Relaxed structures: F-43m GaSb(110) on F-43m InAs(110)

3 cells of GaSb(110) on 3 of InAs(110), with [1-1-2] along [1-1-2]; the film is strained by −0.4% and −0.4% in the plane and +0.3% along its normal. The learned potential PET-MAD placed the film on the substrate, for up to three pairs of terminations. DFT then relaxed up to 6 Å on each side of the interface, with the rest of the substrate held and the rest of the film rigid, and the same atoms of each slab alone.

The interface (33 As, 33 Ga, 33 In and 33 Sb atoms), relaxed in r2SCAN+rVV10:
132
Lattice="4.3047 6.0877 0 -8.6093 6.0877 0 0 0 60.48" pbc="T T F"
As -2.147 1.722 7.255
As -6.452 7.81 7.255
As -2.147 7.81 7.255
In 0.003 0.433 7.987
In -4.302 6.521 7.987
In 0.003 6.521 7.987
In -2.143 3.034 9.566
In -6.447 9.122 9.566
In -2.143 9.122 9.566
As -4.296 4.554 9.689
As 0.009 4.554 9.689
As -4.296 10.642 9.689
In 0.003 0.021 11.841
As -2.148 1.553 11.782
In -4.301 6.109 11.841
In 0.003 6.109 11.841
As -6.453 7.641 11.782
As -2.148 7.641 11.782
In -2.152 3.044 13.958
In 2.152 3.044 13.958
As -4.305 4.566 13.958
As 0 4.566 13.958
In -2.152 9.132 13.958
As -4.305 10.653 13.958
In 0 0 16.11
As -2.152 1.522 16.11
In -4.305 6.088 16.11
In 0 6.088 16.11
As -6.457 7.61 16.11
As -2.152 7.61 16.11
In -2.152 3.044 18.262
In 2.152 3.044 18.262
As -4.305 4.566 18.262
As 0 4.566 18.262
In -2.152 9.132 18.262
As -4.305 10.653 18.262
In 0 0 20.415
As -2.152 1.522 20.415
In -4.305 6.088 20.415
In 0 6.088 20.415
As -6.457 7.61 20.415
As -2.152 7.61 20.415
In -2.152 3.044 22.567
In 2.152 3.044 22.567
As -4.305 4.566 22.567
As 0 4.566 22.567
In -2.152 9.132 22.567
As -4.305 10.653 22.567
In 0.026 0.056 24.695
In -4.274 6.081 24.711
In -0.056 6.109 24.666
As -6.402 7.624 24.694
As 2.113 7.586 24.751
As -2.167 7.664 24.766
As -0.094 4.325 26.589
In -6.341 9.275 26.738
As -4.28 4.622 26.897
In -2.132 9.221 26.921
As -4.228 10.804 26.893
In -2.302 2.902 27.01
In -0.077 5.859 28.623
As -6.329 7.885 28.89
In 0.083 0.217 29.012
As -2.139 7.501 28.964
In -4.383 6.067 29.112
As 1.993 7.429 29.212
Sb -0.064 4.387 31.153
Ga -6.787 8.618 31.22
Ga -5.107 4.855 31.281
Sb -1.354 8.353 31.346
Ga 0.872 6.888 31.474
Sb -7.453 6.06 31.599
Ga -1.427 3.891 33.412
Ga -3.002 7.785 33.402
Sb -5.229 9.204 33.358
Sb -3.687 5.24 33.467
Sb 2.186 7.423 33.622
Ga -4.534 11.705 33.701
Sb -0.055 4.285 35.629
Ga -5.092 4.734 35.641
Sb -1.575 8.305 35.593
Ga -6.553 8.768 35.608
Sb -7.263 6.223 35.687
Ga 0.607 6.837 35.651
Ga -1.529 3.738 37.798
Sb -3.687 5.259 37.798
Sb 2.053 7.288 37.798
Ga -2.964 7.796 37.798
Sb -5.122 9.317 37.798
Ga -4.399 11.855 37.798
Sb -0.1 4.244 39.965
Ga -5.116 4.753 39.965
Sb -7.274 6.273 39.965
Ga 0.623 6.782 39.965
Sb -1.535 8.303 39.965
Ga -6.551 8.811 39.965
Ga -1.529 3.738 42.131
Sb -3.687 5.259 42.132
Sb 2.053 7.288 42.132
Ga -2.964 7.796 42.131
Sb -5.122 9.317 42.132
Ga -4.399 11.855 42.131
Sb -0.1 4.244 44.299
Ga -5.116 4.753 44.298
Sb -7.274 6.273 44.299
Ga 0.623 6.782 44.298
Sb -1.535 8.303 44.299
Ga -6.551 8.811 44.298
Ga -1.529 3.738 46.465
Sb -3.687 5.259 46.465
Sb 2.053 7.288 46.465
Ga -2.964 7.796 46.465
Sb -5.122 9.317 46.465
Ga -4.399 11.855 46.465
Ga -5.133 4.752 48.614
Ga 0.606 6.781 48.614
Ga -6.568 8.81 48.614
Sb -0.126 4.239 48.653
Sb -7.3 6.269 48.653
Sb -1.561 8.298 48.653
Sb -3.678 5.269 50.762
Sb 2.062 7.298 50.762
Sb -5.112 9.327 50.762
Ga -1.508 3.752 50.892
Ga -2.942 7.81 50.892
Ga -4.377 11.869 50.892
Ga 1.621 2.584 52.459
Ga -5.553 4.613 52.459
Ga 0.186 6.642 52.459
Sb -0.307 4.185 53.235
Sb -7.481 6.214 53.235
Sb -1.742 8.243 53.235

The strained slab of F-43m GaSb(110) alone (33 Ga and 33 Sb atoms), relaxed in r2SCAN+rVV10:
66
Lattice="4.3047 6.0877 0 -8.6093 6.0877 0 0 0 35.84" pbc="T T F"
Sb -0.302 4.161 6.828
Sb -7.477 6.19 6.828
Sb -1.737 8.22 6.828
Ga 1.63 2.561 7.594
Ga -5.545 4.591 7.594
Ga 0.195 6.62 7.594
Ga -1.5 3.745 9.176
Ga -2.935 7.804 9.176
Ga -4.37 11.862 9.176
Sb -3.67 5.259 9.292
Sb 2.07 7.289 9.292
Sb -5.105 9.318 9.292
Sb -0.122 4.229 11.401
Ga -5.131 4.742 11.443
Sb -7.297 6.258 11.401
Ga 0.609 6.771 11.443
Sb -1.557 8.287 11.401
Ga -6.566 8.8 11.443
Ga -1.534 3.733 13.588
Sb -3.692 5.254 13.588
Sb 2.048 7.283 13.588
Ga -2.969 7.791 13.588
Sb -5.127 9.312 13.588
Ga -4.404 11.85 13.588
Sb -0.105 4.239 15.755
Ga -5.121 4.747 15.755
Sb -7.279 6.268 15.755
Ga 0.618 6.777 15.755
Sb -1.54 8.298 15.755
Ga -6.556 8.806 15.755
Ga -1.534 3.733 17.922
Sb -3.692 5.254 17.922
Sb 2.048 7.283 17.922
Ga -2.969 7.791 17.922
Sb -5.127 9.312 17.922
Ga -4.404 11.85 17.922
Sb -0.105 4.239 20.089
Ga -5.121 4.747 20.088
Sb -7.279 6.268 20.089
Ga 0.618 6.777 20.088
Sb -1.54 8.298 20.089
Ga -6.556 8.806 20.088
Ga -1.534 3.733 22.255
Sb -3.692 5.254 22.256
Sb 2.048 7.283 22.256
Ga -2.969 7.791 22.255
Sb -5.127 9.312 22.256
Ga -4.404 11.85 22.255
Sb -0.131 4.234 24.443
Ga -5.138 4.747 24.404
Sb -7.305 6.264 24.443
Ga 0.601 6.776 24.404
Sb -1.565 8.293 24.443
Ga -6.573 8.805 24.404
Sb -3.683 5.264 26.552
Sb 2.057 7.293 26.552
Sb -5.117 9.322 26.552
Ga -1.513 3.747 26.682
Ga -2.947 7.805 26.682
Ga -4.382 11.864 26.682
Ga 1.616 2.578 28.249
Ga -5.558 4.608 28.249
Ga 0.181 6.637 28.249
Sb -0.312 4.18 29.025
Sb -7.486 6.209 29.025
Sb -1.746 8.238 29.025
